Relaxed structures from a DFT study of Br on S's site in free-standing monolayer 1T-ZrS2

They can include metastable forms and reference structures, such as a clean host or a free molecule. Learned potentials proposed many of the starting structures, and made any amorphous part.

A slab (BrS71Zr36, net moment 1 μB), relaxed in rev-vdW-DF2:
108
Lattice="21.9866 0 0 -10.9933 19.041 0 0 0 19" pbc="T T F"
S 3.713 4.259 7.927
S 18.274 4.259 7.928
S 10.994 16.869 7.926
S 1.81 1.07 7.971
S 5.502 1.068 7.965
S 9.163 1.064 7.969
S 12.823 1.064 7.968
S 16.485 1.068 7.964
S 20.177 1.07 7.972
S 0 4.204 7.973
S 7.336 4.239 7.983
S 10.993 4.239 7.973
S 14.651 4.239 7.982
S -1.844 7.403 7.965
S 1.844 7.403 7.965
S 5.507 7.405 7.982
S 9.165 7.406 7.993
S 12.822 7.406 7.993
S 16.48 7.406 7.982
S -3.671 10.576 7.969
S 0 10.577 7.953
S 3.671 10.576 7.968
S 7.336 10.573 7.972
S 10.993 10.573 7.992
S 14.65 10.573 7.972
S -5.501 13.746 7.968
S 5.501 13.746 7.967
S 9.165 13.741 7.98
S 12.822 13.741 7.981
S -1.833 13.751 7.962
S 1.833 13.751 7.962
S -7.336 16.915 7.964
S -3.664 16.925 7.952
S 0 16.925 7.962
S 3.665 16.925 7.951
S 7.336 16.915 7.963
Zr 1.958 3.245 9.307
Zr 20.029 3.246 9.307
Zr 10.994 18.897 9.305
Zr 9.175 3.175 9.43
Zr 12.812 3.175 9.429
Zr 16.438 3.167 9.45
Zr 0 6.354 9.399
Zr 7.339 6.352 9.448
Zr 14.647 6.352 9.448
Zr -1.828 9.528 9.409
Zr 1.829 9.528 9.409
Zr 5.506 9.531 9.43
Zr 16.481 9.531 9.429
Zr -3.661 12.695 9.417
Zr 0.001 12.697 9.416
Zr 3.662 12.695 9.416
Zr 7.324 12.682 9.428
Zr 10.993 12.681 9.446
Zr 14.663 12.681 9.428
Zr -9.133 15.825 9.45
Zr 9.131 15.826 9.448
Zr -5.488 15.866 9.408
Zr -1.829 15.865 9.416
Zr 1.829 15.865 9.416
Zr 5.487 15.866 9.407
Zr -7.322 19.036 9.398
Zr -3.658 19.032 9.409
Zr 0.001 19.037 9.417
Zr 3.66 19.032 9.409
Zr 7.323 19.037 9.398
Zr 5.548 3.167 9.45
Zr -3.687 6.393 9.451
Zr 3.687 6.393 9.451
Zr 10.993 6.351 9.451
Zr 9.165 9.518 9.45
Zr 12.822 9.518 9.45
S 3.649 2.128 10.845
S 18.337 2.128 10.845
S -1.836 5.269 10.846
S 1.836 5.268 10.845
S -9.18 17.989 10.844
S 9.18 17.989 10.844
S 7.335 2.104 10.895
S 10.994 2.106 10.883
S 14.652 2.104 10.895
S 5.499 5.29 10.891
S 9.162 5.281 10.897
S 12.825 5.281 10.897
S 16.488 5.289 10.89
S -3.658 8.473 10.895
S 0 8.452 10.863
S 3.658 8.473 10.895
S 7.323 8.467 10.896
S 10.993 8.462 10.912
S 14.663 8.466 10.896
S -5.489 11.64 10.882
S -1.83 11.634 10.869
S 1.83 11.635 10.868
S 5.489 11.64 10.882
S 9.154 11.639 10.895
S 12.832 11.639 10.895
S -7.317 14.809 10.894
S -3.664 14.812 10.868
S 0 14.809 10.875
S 3.665 14.812 10.868
S 7.317 14.81 10.893
S 10.993 14.807 10.889
S -5.506 17.987 10.862
S -1.834 17.981 10.869
S 1.835 17.981 10.868
S 5.506 17.987 10.861
Br 0.001 2.113 11.074
